Relaxed surfaces of ZrNb3C4 (Pm-3m)

Miller indices refer to the conventional cell with roughly a = 4.5 Å. A slab's termination, or an adsorbate's site, needn't be the most stable one. Unless it was free, the lattice is the bulk crystal's, which may come from another functional.

A (100) slab with H added as an adsorbate (16 C, 1 H, 12 Nb and 4 Zr atoms), relaxed in r2SCAN with the first 16 atoms held:
33
Lattice="4.5342 4.5342 0 -4.5342 4.5342 0 0 0 21.8013" pbc="T T F"
Zr 0 0 6.277
C 0 2.267 6.261
C -2.267 4.534 6.261
Zr 0 4.534 6.277
C 2.267 4.534 6.261
C 0 6.801 6.261
Nb -2.267 2.267 6.435
Nb 2.267 2.267 6.435
C 0 0 8.517
C -2.267 2.267 8.517
Nb 0 2.267 8.517
C 2.267 2.267 8.517
Nb -2.267 4.534 8.517
C 0 4.534 8.517
Nb 2.267 4.534 8.517
Nb 0 6.801 8.517
Nb -2.268 2.267 10.7
Nb 2.268 2.267 10.7
Zr 0 4.534 10.728
Zr 0 0 10.755
C 0 2.269 10.836
C -2.266 4.534 10.837
C 2.266 4.534 10.837
C 0 6.8 10.837
Nb 0 2.32 12.879
Nb -2.214 4.533 12.879
Nb 2.214 4.533 12.879
Nb 0 6.748 12.879
C -2.267 6.801 13.041
C 2.267 6.801 13.041
C 0 4.534 13.116
C 0 9.067 13.214
H 0 0.014 14.331

A (100) slab with H added as an adsorbate (16 C, 1 H, 12 Nb and 4 Zr atoms), relaxed in r2SCAN with the first 16 atoms held:
33
Lattice="4.5342 4.5342 0 -4.5342 4.5342 0 0 0 21.8013" pbc="T T F"
C 0 0 6.191
C 0 4.534 6.191
C -2.267 2.267 6.266
C 2.267 2.267 6.266
Nb 0 2.267 6.409
Nb -2.267 4.534 6.409
Nb 2.267 4.534 6.409
Nb 0 6.801 6.409
Zr 0 0 8.517
Nb -2.267 2.267 8.517
C 0 2.267 8.517
Nb 2.267 2.267 8.517
C -2.267 4.534 8.517
Zr 0 4.534 8.517
C 2.267 4.534 8.517
C 0 6.801 8.517
Nb 0 2.26 10.66
Nb -2.265 4.536 10.725
Nb 2.265 4.536 10.725
Nb 0 6.8 10.71
C 0 0.006 10.813
C -2.265 2.269 10.821
C 2.265 2.269 10.821
C 0 4.527 10.813
Nb -2.201 6.808 12.855
Nb 2.201 6.808 12.855
C -2.268 4.542 13.014
Zr 0 4.541 13.001
C 2.268 4.542 13.014
Zr 0 9.064 12.998
C 0 6.807 13.076
C 0 2.276 13.216
H 0 1.955 14.296

A (100) slab with H added as an adsorbate (16 C, 1 H, 12 Nb and 4 Zr atoms), relaxed in r2SCAN with the first 16 atoms held:
33
Lattice="4.5342 4.5342 0 -4.5342 4.5342 0 0 0 21.8013" pbc="T T F"
C 0 0 6.191
C 0 4.534 6.191
C -2.267 2.267 6.266
C 2.267 2.267 6.266
Nb 0 2.267 6.409
Nb -2.267 4.534 6.409
Nb 2.267 4.534 6.409
Nb 0 6.801 6.409
Zr 0 0 8.517
Nb -2.267 2.267 8.517
C 0 2.267 8.517
Nb 2.267 2.267 8.517
C -2.267 4.534 8.517
Zr 0 4.534 8.517
C 2.267 4.534 8.517
C 0 6.801 8.517
Nb 0.062 2.268 10.741
Nb 2.267 4.469 10.74
Nb -2.267 4.599 10.742
Nb -0.063 6.802 10.741
C 0 0 10.827
C -2.267 2.267 10.805
C 2.267 2.267 10.797
C -0.001 4.535 10.827
Nb 2.267 6.8 12.827
Zr 0.001 0 13.047
C -0.017 2.267 13.011
Nb 2.267 2.27 13.025
C -2.267 4.517 13.009
Zr -0.001 4.534 13.047
C 2.267 4.549 13.013
C 0.017 6.801 13.011
H -2.268 6.789 14.861

A (100) slab (16 C, 12 Nb and 4 Zr atoms), relaxed in HSE06+D4 with the first 16 atoms held:
32
Lattice="4.5342 4.5342 0 -4.5342 4.5342 0 0 0 21.8013" pbc="T T F"
Zr 0 0 6.277
C 0 2.267 6.261
C -2.267 4.534 6.261
Zr 0 4.534 6.277
C 2.267 4.534 6.261
C 0 6.801 6.261
Nb -2.267 2.267 6.435
Nb 2.267 2.267 6.435
C 0 0 8.517
C -2.267 2.267 8.517
Nb 0 2.267 8.517
C 2.267 2.267 8.517
Nb -2.267 4.534 8.517
C 0 4.534 8.517
Nb 2.267 4.534 8.517
Nb 0 6.801 8.517
Zr 0 0 10.709
Nb -2.267 2.267 10.669
Nb 2.267 2.267 10.669
Zr 0 4.534 10.709
C 0 2.267 10.796
C -2.267 4.534 10.796
C 2.267 4.534 10.796
C 0 6.801 10.796
Nb 0 2.267 12.833
Nb -2.267 4.534 12.833
Nb 2.267 4.534 12.833
Nb 0 6.801 12.833
C 0 0 13.026
C -2.267 2.267 12.985
C 2.267 2.267 12.985
C 0 4.534 13.026

A (100) slab with H added as an adsorbate (16 C, 1 H, 12 Nb and 4 Zr atoms), relaxed in HSE06+D4 with the first 16 atoms held:
33
Lattice="4.5342 4.5342 0 -4.5342 4.5342 0 0 0 21.8013" pbc="T T F"
Zr 0 0 6.277
C 0 2.267 6.261
C -2.267 4.534 6.261
Zr 0 4.534 6.277
C 2.267 4.534 6.261
C 0 6.801 6.261
Nb -2.267 2.267 6.435
Nb 2.267 2.267 6.435
C 0 0 8.517
C -2.267 2.267 8.517
Nb 0 2.267 8.517
C 2.267 2.267 8.517
Nb -2.267 4.534 8.517
C 0 4.534 8.517
Nb 2.267 4.534 8.517
Nb 0 6.801 8.517
Zr 0 0 10.741
Nb -2.268 2.267 10.651
Nb 2.268 2.267 10.651
Zr 0 4.534 10.702
C 0 2.27 10.79
C -2.264 4.534 10.79
C 2.264 4.534 10.79
C 0 6.798 10.791
Nb 0 2.319 12.812
Nb -2.215 4.535 12.813
Nb 2.215 4.535 12.813
Nb 0 6.748 12.813
C -2.267 2.268 13.001
C 2.267 2.268 13.001
C 0 4.534 13.039
C 0 0.001 13.134
H 0 9.064 14.248
